Relaxed point defects in Co2NbAl (Fm-3m)

Each is one defect in a periodic cell, named by the atoms that it adds and removes. Nearby atoms may have rearranged, and its site needn't be the most stable one. Unless it was free, the lattice is the bulk crystal's, which may come from another functional.

One Co vacancy (Al16Co31Nb16, net moment 29 μB), relaxed in r2SCAN:
63
Lattice="-5.9352 5.9352 -5.9352 5.9352 5.9352 -5.9352 5.9352 -5.9352 -5.9352" pbc="T T T"
Al 2.968 2.968 -14.824
Nb 5.932 2.966 -14.835
Nb 2.966 5.932 -14.835
Al 5.922 5.922 -14.824
Co 4.451 1.488 -13.354
Co 1.488 4.451 -13.354
Co 4.421 4.421 -13.324
Al 5.921 2.968 -11.871
Al 2.968 5.921 -11.871
Nb 5.932 5.932 -11.869
Nb 0.079 0.079 -11.791
Nb 2.889 2.889 -11.791
Co 4.451 -1.483 -10.382
Co 4.47 1.484 -10.387
Co 7.419 1.484 -10.387
Co 10.368 1.484 -10.387
Co -1.483 4.451 -10.382
Co 1.484 4.47 -10.387
Co 4.451 4.451 -10.391
Co 1.484 7.419 -10.387
Co 1.484 10.368 -10.387
Nb 2.889 0.079 -8.982
Nb 0.079 2.889 -8.982
Al 2.968 -2.954 -8.902
Nb 5.932 -2.964 -8.904
Al 5.921 0 -8.902
Al -2.954 2.968 -8.902
Al 2.981 2.981 -8.889
Nb 5.937 2.971 -8.899
Nb -2.964 5.932 -8.904
Al 0 5.921 -8.902
Nb 2.971 5.937 -8.899
Co 1.488 -1.483 -7.42
Co 4.421 -1.454 -7.449
Co -1.483 1.488 -7.42
Co 1.484 1.484 -7.4
Co 4.451 1.479 -7.42
Co 7.419 1.484 -7.419
Co -1.454 4.421 -7.449
Co 1.479 4.451 -7.42
Co 4.482 4.482 -7.389
Co 7.415 4.452 -7.418
Co 1.484 7.419 -7.419
Co 4.452 7.415 -7.418
Nb 2.966 -2.964 -5.939
Al 5.922 -2.954 -5.949
Al 2.968 0 -5.949
Nb 5.932 0.001 -5.939
Nb -2.964 2.966 -5.939
Al 0 2.968 -5.949
Nb 2.971 2.971 -5.934
Al 5.935 2.982 -5.935
Al -2.954 5.922 -5.949
Nb 0.001 5.932 -5.939
Al 2.982 5.935 -5.935
Co 1.484 -1.484 -4.451
Co -1.484 1.484 -4.451
Co 1.484 1.484 -4.451
Co 4.451 1.484 -4.451
Co 1.484 4.451 -4.451
Co 4.452 4.452 -4.456
Al 0 0 -2.954
Co 1.484 1.484 -1.503

One Nb vacancy (Al16Co32Nb15, net moment 33 μB), relaxed in r2SCAN:
63
Lattice="-5.9352 5.9352 -5.9352 5.9352 5.9352 -5.9352 5.9352 -5.9352 -5.9352" pbc="T T T"
Al 2.964 2.965 -14.818
Nb 5.93 2.979 -14.837
Nb 2.979 5.93 -14.837
Co 7.421 1.49 -13.354
Co 1.489 7.422 -13.354
Co 4.447 1.49 -13.346
Co 1.489 4.448 -13.346
Co 4.426 4.426 -13.323
Al 2.954 0.001 -11.87
Nb 5.934 0.003 -11.868
Al 8.904 0.001 -11.869
Al 5.933 2.971 -11.867
Nb 0.002 5.935 -11.868
Al 2.97 5.934 -11.867
Al 0 8.905 -11.869
Co 0.051 0.052 -11.819
Nb 2.916 2.917 -11.794
Co 4.447 -1.475 -10.38
Co 7.421 -1.483 -10.38
Co 10.419 1.44 -10.431
Co 4.474 1.487 -10.384
Co 7.427 1.488 -10.383
Co -1.476 4.448 -10.38
Co 1.486 4.474 -10.384
Co 4.455 4.456 -10.388
Co -1.484 7.422 -10.38
Co 1.487 7.428 -10.383
Co 1.439 10.419 -10.431
Nb 2.916 0.077 -8.954
Nb 0.076 2.917 -8.954
Nb 5.93 -2.966 -8.891
Al 2.964 -2.947 -8.906
Al 0 0.001 -8.916
Al 5.933 0.003 -8.9
Al -2.948 2.965 -8.906
Al 2.986 2.987 -8.884
Nb 5.945 2.98 -8.891
Nb -2.967 5.93 -8.891
Al 0.002 5.934 -8.9
Nb 2.979 5.945 -8.891
Co 1.489 -1.475 -7.423
Co 4.426 -1.453 -7.444
Co -1.476 1.49 -7.423
Co 1.486 1.487 -7.396
Co 4.455 1.482 -7.415
Co -1.453 4.426 -7.444
Co 1.481 4.456 -7.415
Co 4.504 4.505 -7.366
Nb 2.979 -2.966 -5.94
Al 5.935 -2.98 -5.935
Nb 0.002 0.003 -5.936
Al 2.97 0.003 -5.936
Nb -2.967 2.979 -5.94
Al 0.002 2.971 -5.936
Nb 2.979 2.98 -5.925
Co 4.49 4.491 -4.49
Co 1.489 -1.483 -4.448
Co -1.484 1.49 -4.448
Co 1.487 1.488 -4.443
Al 0 0.001 -2.966
Co 1.439 1.44 -1.451
Co 1.445 -1.444 -1.445
Co -1.445 1.446 -1.445

One Al vacancy (Al15Co32Nb16, net moment 31.2 μB), relaxed in r2SCAN:
63
Lattice="-5.9352 5.9352 -5.9352 5.9352 5.9352 -5.9352 5.9352 -5.9352 -5.9352" pbc="T T T"
Co 4.448 4.448 -16.307
Al 5.931 5.931 -14.852
Co 1.483 1.483 -13.352
Co 4.447 1.485 -13.354
Co 1.485 4.447 -13.354
Co 4.449 4.449 -13.352
Nb 5.926 0.007 -11.863
Al 8.885 0.017 -11.853
Al 5.936 2.967 -11.862
Nb 8.897 2.969 -11.867
Nb 0.007 5.926 -11.863
Al 2.967 5.936 -11.862
Al 0.017 8.885 -11.853
Nb 2.969 8.897 -11.867
Nb 2.959 2.959 -11.847
Co 1.483 -1.481 -10.387
Co 4.447 -1.483 -10.385
Co 1.442 1.443 -10.428
Co -1.482 1.483 -10.387
Co 4.451 1.494 -10.376
Co 7.383 1.516 -10.354
Co -1.484 4.447 -10.385
Co 7.412 4.445 -10.384
Co 1.494 4.451 -10.376
Co 4.455 4.455 -10.421
Co 1.516 7.384 -10.354
Co 4.444 7.412 -10.384
Nb 2.959 0.023 -8.911
Al 5.936 0.008 -8.903
Nb 8.897 0.004 -8.901
Nb 0.023 2.959 -8.911
Co 2.981 2.981 -8.889
Al 8.889 2.967 -8.903
Al 0.008 5.936 -8.903
Nb 0.003 8.897 -8.901
Al 2.967 8.889 -8.903
Nb 5.819 3.048 -8.822
Nb 3.048 5.819 -8.822
Co 4.448 -4.436 -7.422
Co 1.485 -1.483 -7.423
Co 4.449 -1.482 -7.422
Co 4.455 1.449 -7.415
Co -1.484 1.485 -7.423
Co 1.494 1.494 -7.419
Co 7.412 1.486 -7.426
Co -4.437 4.448 -7.422
Co -1.482 4.449 -7.422
Co 1.449 4.455 -7.415
Co 1.486 7.412 -7.426
Nb 3.048 3.048 -6.051
Nb 5.852 5.852 -6.018
Al 5.931 -2.982 -5.939
Nb 0.007 0.007 -5.944
Al 2.967 0.008 -5.934
Al 0.008 2.967 -5.934
Al -2.982 5.931 -5.939
Co 1.516 1.516 -4.487
Co 4.444 1.486 -4.458
Co 1.486 4.445 -4.458
Al 0.017 0.017 -2.985
Nb 2.969 0.004 -2.973
Nb 0.003 2.969 -2.973
Al 2.967 2.967 -2.981
